Relaxed crystal structures

Cu2ZnSiSeS3 (Pc), relaxed in r2SCAN:
{"group": "Pn", "cell": {"a": 7.459, "b": 6.427, "c": 6.227, "beta": 89.95}, "sites": [["Cu", "2a", 0.255, 0.337, 0], ["Zn", "2a", 0.7304, 0.3301, -0.0072], ["Cu", "2a", -0.0093, 0.8276, -0.0062], ["Si", "2a", -0.0096, 0.171, 0.4738], ["Se", "2a", -0.0033, 0.1735, 0.8398], ["S", "2a", 0.9864, 0.8555, 0.3599], ["S", "2a", 0.2299, 0.3272, 0.3638], ["S", "2a", 0.7519, 0.3302, 0.369]]}

Cu2MgIn2S5 (Cm), relaxed in r2SCAN:
{"group": "Cm", "cell": {"a": 20.477, "b": 3.954, "c": 5.508, "beta": 105.52}, "sites": [["Cu", "2a", 0, 0, 0], ["Cu", "2a", 0.1958, 0, 0.2], ["Mg", "2a", 0.4042, 0, 0.4141], ["In", "2a", 0.5962, 0, 0.6058], ["In", "2a", 0.7977, 0, 0.8163], ["S", "2a", 0.0985, 0, 0.3318], ["S", "2a", 0.295, 0, 0.5334], ["S", "2a", 0.4986, 0, 0.7834], ["S", "2a", 0.6977, 0, 0.9845], ["S", "2a", 0.9041, 0, 0.1556]]}

Cu2MgIn2S5 (I-42d), relaxed in r2SCAN:
{"group": "I-42d", "cell": {"a": 5.549, "c": 55.667}, "sites": [["Mg", "4a", 0, 0, 0], ["Mg", "4b", 0, 0, 0.5], ["In", "8c", 0, 0, 0.1003], ["Cu", "8c", 0, 0, 0.1995], ["In", "8c", 0, 0, 0.3009], ["Cu", "8c", 0, 0, 0.3998], ["S", "16e", 0.238, 0.2616, 0.0259], ["S", "16e", 0.2494, 0.7221, 0.0755], ["S", "8d", 0.2783, 0.25, 0.125]]}
